Relaxed surfaces of NbSi (Pnma)

Miller indices refer to the conventional cell with roughly a = 6.6 Å, b = 3.7 Å, c = 5.0 Å. A slab's termination, or an adsorbate's site, needn't be the most stable one. Unless it was free, the lattice is the bulk crystal's, which may come from another functional.

A (210) slab (20 Nb and 20 Si atoms), relaxed in r2SCAN+rVV10:
40
Lattice="5.0169 0 0 0 9.9237 0 0 0 25.4024" pbc="T T F"
Si 4.23 1.538 7.264
Si 3.296 6.499 7.264
Nb 4.448 4.08 7.802
Si 1.899 4.674 7.845
Nb 3.077 9.042 7.802
Si 0.61 9.635 7.845
Nb 1.807 2.041 8.174
Nb 0.701 7.003 8.174
Si 3.102 3.708 9.839
Si 4.424 8.67 9.839
Nb 4.361 1.356 10.007
Nb 3.164 6.318 10.007
Nb 0.594 4.305 10.414
Nb 1.914 9.267 10.414
Si 1.771 1.94 10.703
Si 0.738 6.902 10.703
Si 3.211 0.912 12.334
Si 4.315 5.874 12.334
Nb 3.159 3.535 12.403
Nb 4.366 8.497 12.403
Nb 0.65 1.432 13
Nb 1.858 6.394 13
Si 0.702 4.055 13.069
Si 1.806 9.017 13.069
Si 4.279 3.027 14.699
Si 3.246 7.989 14.699
Nb 3.103 0.661 14.988
Nb 4.423 5.623 14.988
Nb 1.853 3.61 15.395
Nb 0.656 8.572 15.395
Si 0.593 1.259 15.564
Si 1.915 6.22 15.564
Nb 4.316 2.926 17.228
Nb 3.21 7.888 17.228
Si 4.407 0.293 17.557
Nb 1.939 0.886 17.6
Si 3.118 5.255 17.557
Nb 0.569 5.848 17.6
Si 1.721 3.429 18.139
Si 0.787 8.391 18.139

A (211) slab (20 Nb and 20 Si atoms), relaxed in r2SCAN+rVV10:
40
Lattice="6.2637 0 0 -1.7727 8.8493 0 0 0 24.7749" pbc="T T F"
Si 1.098 2.444 7.392
Si 0.33 7.073 7.75
Nb -1.674 8.835 7.656
Si 4.31 6.249 7.823
Si 5.067 2.271 8.063
Nb 3.099 3.918 8.133
Nb 2.863 0.704 8.228
Nb -0.019 4.587 8.682
Nb 2.176 6.909 9.58
Si 5.068 0.418 9.726
Nb 0.895 1.944 10.142
Si 4.226 5.269 10.118
Nb -0.935 7.618 10.178
Si 1.991 4.356 10.288
Si 2.894 0.355 10.7
Nb 4.088 2.702 10.7
Nb -0.052 4.843 11.764
Si 1.132 7.173 11.965
Si 2.026 3.129 12.318
Nb 3.214 8.798 12.286
Si -0.253 2.334 12.457
Nb 3.05 5.515 12.489
Si -1.132 7.14 12.81
Nb 1.825 0.62 13.011
Nb 3.948 2.762 14.074
Si 5.142 5.109 14.075
Si -0.219 1.107 14.487
Nb 0.878 3.519 14.633
Nb 0.935 6.695 14.597
Si 3.811 0.195 14.657
Si 2.969 5.045 15.049
Nb 4.088 7.404 15.195
Nb 1.791 0.876 16.093
Nb 5.174 4.76 16.547
Nb 4.937 1.545 16.642
Si 2.969 3.193 16.712
Si -0.33 7.24 17.025
Si 1.954 8.064 16.952
Nb 1.674 5.478 17.119
Si 0.674 3.02 17.383

A (001) slab (12 Nb and 12 Si atoms), relaxed in r2SCAN+rVV10:
24
Lattice="3.7503 0 0 0 6.4977 0 0 0 28.5444" pbc="T T F"
Si 0.938 6.331 7.378
Nb 2.813 4.606 7.575
Si 0.938 2.905 8.265
Nb 2.813 1.121 8.659
Si 2.813 3.519 9.904
Nb 0.938 5.362 9.91
Si 2.813 0.285 11.085
Nb 0.938 2.098 11.093
Nb 2.813 4.392 12.401
Si 0.938 6.213 12.472
Nb 2.813 1.16 13.616
Si 0.938 2.962 13.572
Nb 0.938 5.338 14.928
Si 2.813 3.536 14.972
Si 2.813 0.285 16.072
Nb 0.938 2.106 16.143
Nb 2.813 4.4 17.452
Si 0.938 6.212 17.46
Nb 2.813 1.135 18.635
Si 0.938 2.979 18.64
Nb 0.938 5.377 19.885
Si 2.813 3.592 20.279
Nb 0.938 1.892 20.969
Si 2.813 0.166 21.167

A (111) slab (16 Nb and 16 Si atoms), relaxed in r2SCAN+rVV10:
32
Lattice="6.2637 0 0 2.2455 7.1584 0 0 0 25.3207" pbc="T T F"
Si 6.081 4.134 7.451
Si 2.87 0.311 7.951
Nb 4.844 1.94 8.26
Nb 1.74 2.744 8.618
Si 0.612 0.421 8.657
Nb 4 5.179 8.808
Nb 7.013 6.097 9.189
Si 6.001 3.799 9.789
Si 3.767 3.005 10.19
Nb 2.674 0.701 10.718
Si 2.871 6.27 10.814
Nb 5.872 1.552 11.072
Nb 1.753 3.966 11.424
Si 6.915 6.474 11.728
Nb 4.827 4.839 11.875
Si 3.804 2.483 12.494
Si 1.514 1.75 12.826
Nb 2.737 6.553 13.446
Si 6.913 4.918 13.592
Nb 3.566 0.267 13.897
Nb 5.71 2.681 14.249
Si 4.693 5.122 14.506
Nb 2.644 3.532 14.602
Si 1.552 1.228 15.131
Si 5.581 0.434 15.531
Nb 6.814 5.294 16.132
Nb 3.564 6.212 16.512
Nb 3.579 1.489 16.702
Si 4.706 3.812 16.664
Nb 6.738 2.293 17.06
Si 2.448 3.922 17.37
Si 5.5 0.099 17.87

A (011) slab (16 Nb and 16 Si atoms), relaxed in r2SCAN+rVV10:
32
Lattice="6.2637 0 0 0 6.4977 0 0 0 26.0634" pbc="T T F"
Nb 0.854 4.454 7.813
Nb 3.986 5.292 7.813
Si 2.008 0.386 8.033
Si 5.14 2.863 8.033
Si 6.027 0.007 8.657
Si 2.895 3.242 8.657
Nb 3.968 1.107 9.73
Nb 0.837 2.141 9.73
Nb 4.973 4.438 10.26
Nb 1.841 5.308 10.26
Si 6.054 0.194 11.189
Si 2.922 3.055 11.189
Si 0.656 3.619 11.88
Si 3.787 6.128 11.88
Nb 1.774 1.146 12.583
Nb 4.905 2.103 12.583
Nb 2.658 4.395 13.481
Nb 5.79 5.352 13.481
Si 3.776 0.37 14.183
Si 0.644 2.879 14.183
Si 4.642 3.443 14.874
Si 1.51 6.304 14.874
Nb 5.723 1.189 15.803
Nb 2.591 2.059 15.803
Nb 0.463 4.356 16.334
Nb 3.595 5.39 16.334
Si 4.669 3.256 17.407
Si 1.537 6.49 17.407
Si 2.424 3.635 18.031
Si 5.556 6.111 18.031
Nb 3.578 1.205 18.25
Nb 0.446 2.044 18.25

A (122) slab (32 Nb and 32 Si atoms), relaxed in r2SCAN+rVV10:
64
Lattice="6.2637 0 0 2.2455 13.338 0 0 0 26.716" pbc="T T F"
Si 5.081 2.177 7.65
Nb 0.793 3.767 7.827
Si 8.312 12.224 7.866
Nb 3.922 4.588 8.012
Si 2.822 2.344 8.283
Si 1.959 6.112 8.555
Nb 3.975 0.135 9.017
Si 5.981 5.604 9.08
Si 5.103 8.591 9.125
Nb 7.072 10.257 9.076
Nb 0.711 1.13 9.184
Nb 4.007 11.129 9.272
Si 2.868 8.928 9.853
Nb 4.885 3.236 10.209
Si 8.246 12.34 10.233
Nb 3.925 6.49 10.339
Nb 1.783 4.097 10.409
Nb 7.081 7.473 10.575
Si 2.852 1.675 10.753
Si 6.015 11.651 10.792
Si 0.614 2.063 11.566
Si 6.017 5.288 11.585
Nb 4.933 9.519 11.75
Nb 3.989 12.862 11.786
Nb 4.822 0.47 12.028
Nb 1.845 10.414 11.952
Si 3.771 4.588 12.147
Si 2.885 7.967 12.188
Si 6.923 8.362 13.022
Si 6.041 11.655 13.135
Nb 1.749 5.831 13.215
Nb 2.689 2.491 13.283
Nb 4.875 6.789 13.433
Nb 5.814 3.448 13.501
Si 3.768 10.962 13.581
Si 0.64 0.917 13.694
Si 4.678 1.312 14.528
Si 3.793 4.691 14.569
Nb 2.742 8.809 14.688
Nb 7.964 12.203 14.764
Nb 5.82 9.755 14.93
Nb 4.876 13.098 14.966
Si 1.546 3.991 15.131
Si 6.949 7.216 15.15
Si 3.795 10.966 15.924
Si 4.711 7.604 15.963
Nb 0.483 1.806 16.141
Nb 5.781 5.182 16.307
Nb 3.639 2.789 16.377
Nb 2.678 6.043 16.507
Si 7.827 10.277 16.483
Si 4.695 0.352 16.863
Nb 5.803 11.488 17.444
Nb 6.853 8.149 17.532
Si 2.461 0.688 17.591
Si 1.583 3.675 17.636
Nb 2.738 12.36 17.64
Nb 3.589 9.144 17.699
Si 5.604 3.167 18.161
Si 4.741 6.935 18.433
Nb 3.642 4.691 18.704
Nb 6.771 5.512 18.889
Si 7.761 10.393 18.85
Si 2.483 7.102 19.066

A (102) slab (20 Nb and 20 Si atoms), relaxed in r2SCAN+rVV10:
40
Lattice="3.7503 0 0 0 13.9301 0 0 0 25.2417" pbc="T T F"
Si 0.938 12.134 7.211
Si 0.938 8.689 7.467
Nb 0.938 0.877 7.974
Si 2.813 2.731 8.015
Nb 0.938 4.456 7.957
Nb 2.813 10.383 8.146
Nb 2.813 7.051 8.211
Si 2.813 13.101 8.328
Si 0.938 2.677 9.826
Si 0.938 6.163 9.769
Nb 0.938 8.839 10.141
Nb 0.938 12.318 10.083
Nb 2.813 0.894 10.428
Nb 2.813 4.448 10.404
Si 2.813 10.609 10.705
Si 2.813 7.154 10.857
Si 0.938 0.07 12.089
Si 0.938 10.592 12.204
Nb 0.938 6.209 12.434
Nb 0.938 2.755 12.48
Nb 2.813 8.886 12.808
Nb 2.813 12.341 12.761
Si 2.813 4.504 13.037
Si 2.813 1.096 13.152
Si 0.938 7.941 14.385
Si 0.938 4.487 14.537
Nb 0.938 0.271 14.814
Nb 0.938 10.648 14.838
Nb 2.813 6.257 15.1
Nb 2.813 2.778 15.159
Si 2.813 12.419 15.416
Si 2.813 8.933 15.473
Si 0.938 1.994 16.914
Nb 0.938 8.044 17.03
Nb 0.938 4.712 17.096
Si 0.938 12.365 17.227
Nb 2.813 0.288 17.268
Nb 2.813 10.64 17.285
Si 2.813 6.407 17.774
Si 2.813 2.961 18.031

A (103) slab (28 Nb and 28 Si atoms), relaxed in r2SCAN+rVV10:
56
Lattice="3.7503 0 0 0 20.1282 0 0 0 25.914" pbc="T T F"
Nb 0.938 19.008 7.676
Si 2.813 0.729 7.884
Si 0.938 6.728 7.95
Si 2.813 17.295 7.877
Nb 0.938 2.464 7.987
Si 0.938 10.213 8.08
Nb 2.813 5.011 8.516
Nb 2.813 8.353 8.806
Nb 0.938 12.804 9.148
Si 2.813 11.043 9.308
Si 2.813 14.596 9.449
Nb 0.938 16.388 9.455
Si 0.938 0.508 9.663
Si 0.938 3.966 9.973
Nb 2.813 18.836 10.105
Nb 2.813 2.201 10.428
Nb 0.938 6.587 10.617
Nb 0.938 10.054 10.943
Si 2.813 4.83 11.162
Si 0.938 14.357 11.226
Si 2.813 8.281 11.373
Nb 2.813 12.533 11.593
Si 0.938 17.771 11.621
Nb 2.813 16.022 12.052
Nb 0.938 0.272 12.313
Nb 0.938 3.705 12.631
Si 2.813 18.668 12.794
Si 0.938 8.093 12.864
Si 2.813 1.951 13.05
Si 0.938 11.504 13.12
Nb 2.813 6.338 13.283
Nb 2.813 9.772 13.601
Nb 0.938 14.15 13.862
Si 2.813 12.401 14.293
Nb 0.938 17.639 14.321
Si 0.938 1.763 14.541
Si 2.813 15.815 14.688
Si 0.938 5.213 14.752
Nb 2.813 20.118 14.971
Nb 2.813 3.457 15.297
Nb 0.938 7.843 15.486
Nb 0.938 11.336 15.809
Si 2.813 6.078 15.941
Si 2.813 9.535 16.251
Nb 2.813 13.784 16.459
Si 0.938 15.576 16.465
Si 0.938 19.129 16.606
Nb 2.813 17.368 16.766
Nb 0.938 1.691 17.108
Nb 0.938 5.033 17.398
Si 2.813 19.959 17.834
Nb 2.813 7.58 17.927
Si 2.813 3.315 17.964
Si 0.938 9.315 18.03
Si 0.938 12.877 18.037
Nb 2.813 11.164 18.238

A (110) slab (16 Nb and 16 Si atoms), relaxed in r2SCAN+rVV10:
32
Lattice="5.0169 0 0 0 7.5023 0 0 0 27.3047" pbc="T T F"
Si 0.568 1.137 7.709
Nb 3.04 0.261 7.764
Si 3.318 5.29 7.947
Nb 0.703 6.11 8.73
Nb 4.449 3.206 9.198
Si 1.901 3.832 9.153
Si 4.417 0.689 9.771
Nb 1.921 1.413 10.147
Nb 3.157 6.045 10.649
Si 0.718 6.805 11.155
Si 3.134 3.563 11.324
Nb 0.621 4.283 11.712
Nb 4.357 1.407 12.219
Si 1.785 2.115 12.703
Si 4.298 6.381 13.016
Nb 1.851 7.103 13.452
Nb 3.166 4.155 13.853
Si 0.719 4.877 14.288
Si 3.232 1.641 14.602
Nb 0.66 2.349 15.085
Nb 4.396 6.975 15.593
Si 1.883 0.193 15.981
Si 4.299 4.453 16.149
Nb 1.86 5.214 16.656
Nb 3.096 2.343 17.157
Si 0.599 3.067 17.534
Nb 0.568 0.55 18.107
Si 3.116 7.426 18.152
Nb 4.314 5.149 18.575
Si 1.699 5.968 19.358
Nb 1.976 3.495 19.54
Si 4.449 2.619 19.596

A (321) slab (32 Nb and 32 Si atoms), relaxed in r2SCAN+rVV10:
64
Lattice="9.0252 0 0 4.0191 9.9291 0 0 0 25.0666" pbc="T T F"
Si 6.182 8.199 7.446
Si 8.081 2.253 7.605
Si 11.221 8.167 7.607
Si 3.813 1.949 7.933
Nb 4.182 6.583 7.899
Nb 4.14 9.837 7.879
Nb 6.109 0.664 8.132
Nb 5.876 3.694 8.187
Si 3.335 4.23 8.394
Si 8.43 4.272 8.776
Si 9.211 8.201 8.862
Nb 1.4 2.561 9.046
Nb 10.477 5.908 9.137
Nb 7.271 6.54 9.354
Nb 7.211 9.808 9.376
Si 5.195 8.065 9.588
Si 0.739 0.38 10.219
Nb 7.624 1.873 10.347
Nb 11.734 8.539 10.304
Si 5.64 0.129 10.513
Nb 4.557 2.551 10.544
Si 6.601 4.248 10.498
Nb 4.477 5.762 10.591
Si 2.476 4.081 10.822
Nb 9.025 4.531 11.52
Si 11.091 6.354 11.553
Nb 8.904 7.828 11.663
Si 3.695 0.255 11.904
Si 6.947 6.165 11.9
Nb 5.718 8.531 12.039
Nb 1.647 1.889 12.063
Si 8.596 0.102 12.254
Si 8.23 2.407 12.813
Nb 6.153 0.62 13.004
Nb 6.101 3.907 13.028
Si 4.106 2.254 13.163
Si 4.872 6.273 13.167
Nb 2.915 4.61 13.403
Si 9.753 6.084 13.514
Nb 11.82 7.906 13.547
Si 9.343 8.357 14.244
Nb 7.343 6.676 14.475
Nb 7.262 9.887 14.523
Si 2.16 2.38 14.554
Si 5.218 8.19 14.568
Nb 9.202 0.635 14.72
Si 7.061 2.128 14.848
Nb 9.11 3.899 14.763
Si 6.624 4.373 15.478
Nb 4.608 2.63 15.69
Nb 4.548 5.898 15.713
Nb 10.368 6.53 15.93
Nb 10.42 9.877 16.021
Si 2.608 4.237 16.205
Si 3.389 8.166 16.291
Si 8.484 8.208 16.672
Nb 1.691 1.845 16.935
Nb 5.944 8.744 16.88
Si 3.987 0.56 17.134
Nb 7.68 2.601 17.188
Nb 7.638 5.855 17.168
Si 8.745 0.255 17.461
Si 9.623 4.271 17.459
Si 5.637 4.239 17.621

A (110) slab (16 Nb and 16 Si atoms), relaxed in r2SCAN+rVV10:
32
Lattice="5.0169 0 0 0 7.5023 0 0 0 27.4896" pbc="T T F"
Si 3.248 7.316 7.38
Nb 0.689 0.289 8.065
Si 1.953 5.592 8.371
Nb 4.491 5.115 8.577
Si 4.292 2.475 8.737
Nb 1.874 3.294 9.585
Nb 3.104 0.39 10.009
Si 0.626 1.201 10.366
Si 3.114 5.387 10.623
Nb 0.608 6.158 10.989
Nb 4.344 3.246 11.515
Si 1.76 4.013 12.025
Si 4.32 0.752 12.283
Nb 1.853 1.494 12.673
Nb 3.151 6.08 13.111
Si 0.706 6.763 13.581
Si 3.214 3.556 13.909
Nb 0.642 4.24 14.379
Nb 4.361 1.323 14.817
Si 1.812 2.065 15.207
Si 4.268 6.306 15.464
Nb 1.835 7.073 15.974
Nb 3.116 4.161 16.501
Si 0.606 4.932 16.866
Si 3.135 1.616 17.124
Nb 0.595 2.427 17.48
Nb 4.382 7.025 17.904
Si 1.783 0.342 18.753
Nb 1.982 5.205 18.913
Si 4.461 4.727 19.119
Nb 3.198 2.528 19.425
Si 0.74 3.003 20.109

A (121) slab (28 Nb and 28 Si atoms), relaxed in r2SCAN+rVV10:
56
Lattice="8.209 0 0 -2.0771 8.7829 0 0 0 27.2699" pbc="T T F"
Si 1.607 5.261 7.488
Si 5.156 3.955 7.829
Nb -0.565 4.002 8.325
Nb 2.875 3.22 8.663
Nb 0.255 7.023 8.916
Si 6.782 1.638 8.959
Si 6.122 5.913 8.96
Si 1.975 0.783 9.244
Nb 3.521 6.069 9.202
Nb 4.654 0.29 9.844
Si 1.318 4.771 9.79
Nb 5.968 8.224 10.226
Nb 5.431 3.502 10.438
Nb 0.519 2.505 10.741
Si 3.237 2.106 10.91
Si 1.754 6.867 10.862
Si 5.037 5.915 11.226
Si 6.503 1.186 11.359
Nb -0.547 5.503 11.358
Nb 2.855 4.578 11.86
Nb 0.252 8.627 11.981
Nb 3.588 7.715 12.431
Si 6.922 3.268 12.501
Si 6.313 7.348 12.633
Si 1.923 2.271 12.932
Nb 4.63 1.912 13.093
Si 1.326 6.323 13.123
Nb 7.948 0.978 13.572
Nb 5.404 5.039 13.698
Si 1.74 8.478 14.147
Nb 0.513 4.106 14.177
Si 3.22 3.747 14.338
Si 4.962 7.453 14.637
Si 6.43 2.75 14.769
Nb -0.522 7.085 14.839
Nb 2.814 6.173 15.289
Nb 2.288 1.44 15.41
Nb 5.69 0.515 15.911
Si 6.849 4.832 15.911
Si 0.106 0.103 16.044
Si 1.906 3.912 16.359
Si 1.312 7.934 16.407
Nb 4.624 3.513 16.529
Nb -0.288 2.515 16.832
Nb 5.307 6.576 17.044
Nb 0.489 5.728 17.426
Si 3.826 1.247 17.48
Si 3.168 5.234 18.026
Nb -0.455 8.732 18.068
Si 7.23 0.105 18.31
Si 6.57 4.379 18.311
Nb 2.811 7.777 18.354
Nb 2.268 2.798 18.607
Nb 5.708 2.016 18.944
Si -0.013 2.063 19.441
Si 3.536 0.756 19.781
